Relaxed structures from a DFT study of the aqueous cleavage of the Ge-Ge bond of GeH(GeH3)2-GeH3 (a cluster model of germanium) by water; 3 further explicit waters

They can include metastable forms and fragments. Learned potentials proposed many of the starting structures.

The reactants' complex (4 Ge, 18 H and 4 O atoms, singlet), relaxed in B3LYP-D4 in a continuum of water:
26
pbc="F F F"
Ge 2.851 -1.914 0.036
Ge 2.131 0.113 -1.11
Ge 0.613 -0.436 -2.938
Ge 1.161 1.679 0.489
O -1.287 -1.539 0.389
O -2.007 -0.478 2.813
O -2.215 0.738 -0.845
O -2.663 1.908 1.612
H 3.873 -1.599 1.15
H 3.498 -2.919 -0.942
H 1.635 -2.606 0.691
H 3.38 0.79 -1.73
H 1.411 -0.866 -4.189
H -0.332 -1.591 -2.555
H -0.251 0.786 -3.32
H 0.231 2.693 -0.209
H 0.35 0.937 1.568
H 2.283 2.47 1.199
H -1.945 2.527 1.815
H -0.324 -1.613 0.309
H -2.767 -0.977 3.148
H -1.733 -0.946 1.984
H -1.548 1.243 -1.335
H -1.534 -0.744 -0.145
H -2.445 1.091 2.127
H -2.366 1.251 -0.012

The products' complex (4 Ge, 18 H and 4 O atoms, singlet), relaxed in B3LYP-D4 in a continuum of water:
26
pbc="F F F"
Ge -2.671 -0.524 1.144
Ge -0.637 0.431 2.123
Ge -0.125 2.701 1.382
Ge -0.577 0.619 -2.424
O 2.179 -1.746 -1.732
O 0.478 -2.828 0.132
O 0.792 -0.649 1.695
O 2.512 0.476 -0.14
H -3.264 0.426 0.085
H -2.38 -1.882 0.476
H -3.733 -0.74 2.245
H -0.696 0.338 3.668
H 1.104 3.258 2.13
H -1.334 3.615 1.665
H 0.167 2.718 -0.13
H 0.761 1.346 -2.646
H -0.822 -0.365 -3.583
H -1.717 1.651 -2.383
H 2.96 -2.315 -1.797
H -0.441 -2.846 -0.176
H 2.028 1.2 -0.567
H 0.518 -2.052 0.754
H 1.413 -0.191 1.075
H 2.453 -0.276 -0.78
H -0.531 -0.149 -1.098
H 1.564 -2.218 -1.116

An intermediate (4 Ge, 18 H and 4 O atoms, singlet), relaxed in B3LYP-D4 in a continuum of water:
26
pbc="F F F"
Ge -2.38 -1.209 2.795
Ge -0.994 0.07 1.248
Ge 1.411 -0.3 1.426
Ge 0.689 3.34 -0.845
O -0.202 0.69 -2.353
O -1.397 -0.597 -0.462
O 1.746 -0.985 -2.617
O 0.281 -2.712 -1.105
H -1.985 -2.696 2.724
H -2.16 -0.695 4.23
H -3.868 -1.063 2.424
H -1.385 1.562 1.178
H 1.951 0.504 2.624
H 2.137 0.137 0.143
H 1.668 -1.8 1.67
H 1.637 4.481 -1.425
H -0.44 4.316 -0.292
H 1.454 3.158 0.538
H -0.743 0.203 -1.634
H 0.621 0.097 -2.502
H -2.35 -0.727 -0.595
H 0.128 1.598 -1.893
H 1.327 -1.691 -2.057
H 2.512 -0.681 -2.104
H 0.725 -2.961 -0.28
H -0.384 -2.035 -0.836

An intermediate (4 Ge, 18 H and 4 O atoms, singlet), relaxed in B3LYP-D4 in a continuum of water:
26
pbc="F F F"
Ge 2.275 0.163 -2.008
Ge 1.197 1.699 -0.45
Ge 1.687 1.408 1.924
Ge -1.5 -1.178 -2.312
O -2.097 1.357 1.457
O -0.683 1.409 -0.671
O 0.287 -2.12 0.75
O -1.332 -0.939 2.619
H 2.034 -1.291 -1.573
H 1.755 0.382 -3.439
H 3.786 0.468 -1.959
H 1.291 3.173 -0.895
H 0.598 2.066 2.786
H 3.042 2.09 2.193
H 1.797 -0.087 2.263
H -3.007 -1.617 -2.564
H -0.955 -1.514 -3.765
H -1.042 -2.559 -1.647
H -3.036 1.294 1.223
H -1.253 1.396 0.19
H -2.056 -1.556 2.806
H -0.956 0.555 -1.239
H 0.992 -1.481 0.557
H -0.182 -2.222 -0.102
H -1.875 0.498 1.912
H -0.768 -1.396 1.945

A reactant or product on its own (3 Ge, 8 H and 1 O atoms, singlet), relaxed in B3LYP-D4 in a continuum of water:
12
pbc="F F F"
O 2.057 -0.289 0.924
Ge 0.764 0.193 -0.3
Ge -0.419 -1.825 -1.007
Ge -0.672 1.883 0.724
H 1.656 -0.69 1.712
H 1.636 0.779 -1.431
H -1.472 -1.474 -2.078
H 0.562 -2.861 -1.594
H -1.14 -2.458 0.201
H -1.389 1.284 1.951
H 0.155 3.101 1.184
H -1.737 2.357 -0.285
